Relaxed crystal structures

Cd3In2S6 (R3), relaxed in HSEsol:
{"group": "R3", "cell": {"a": 7.045, "c": 19.596}, "sites": [["Cd", "9b", 0.002, 0.3126, 0], ["In", "3a", 0, 0, 0.1669], ["In", "3a", 0, 0, 0.5009], ["S", "3a", 0, 0, 0.2929], ["S", "3a", 0, 0, 0.6271], ["S", "3a", 0, 0, 0.9457], ["S", "9b", 0.0024, 0.3335, 0.1289]]}

Mg4CdS5 (I-4), relaxed in HSEsol:
{"group": "I-4", "cell": {"a": 8.959, "c": 5.668}, "sites": [["Cd", "2a", 0, 0, 0], ["Mg", "8g", 0.1986, 0.4005, 0.0006], ["S", "2c", 0, 0.5, 0.25], ["S", "8g", 0.2049, 0.897, 0.2574]]}

CdSi2S5 (C2), relaxed in HSEsol:
{"group": "I2", "cell": {"a": 8.544, "b": 5.213, "c": 7.908, "beta": 82.02}, "sites": [["Cd", "2a", 0, 0, 0], ["Si", "4c", 0.1947, -0.0445, 0.4099], ["S", "2b", 0, 0.1992, 0.5], ["S", "4c", 0.2276, 0.2731, 0.8905], ["S", "4c", 0.1185, 0.7047, 0.2163]]}

CdAl2S4 (I-42m), relaxed in HSEsol:
{"group": "I-42m", "cell": {"a": 5.163, "c": 11.484}, "sites": [["Cd", "2a", 0, 0, 0], ["Al", "4d", 0, 0.5, 0.25], ["S", "8i", 0.2702, 0.2702, 0.1343]]}

Li2CdS2 (P-4m2), relaxed in HSEsol:
{"group": "P-4m2", "cell": {"a": 3.985, "c": 5.898}, "sites": [["Cd", "1a", 0, 0, 0], ["Li", "1c", 0.5, 0.5, 0.5], ["Li", "1d", 0, 0, 0.5], ["S", "2g", 0, 0.5, 0.269]]}
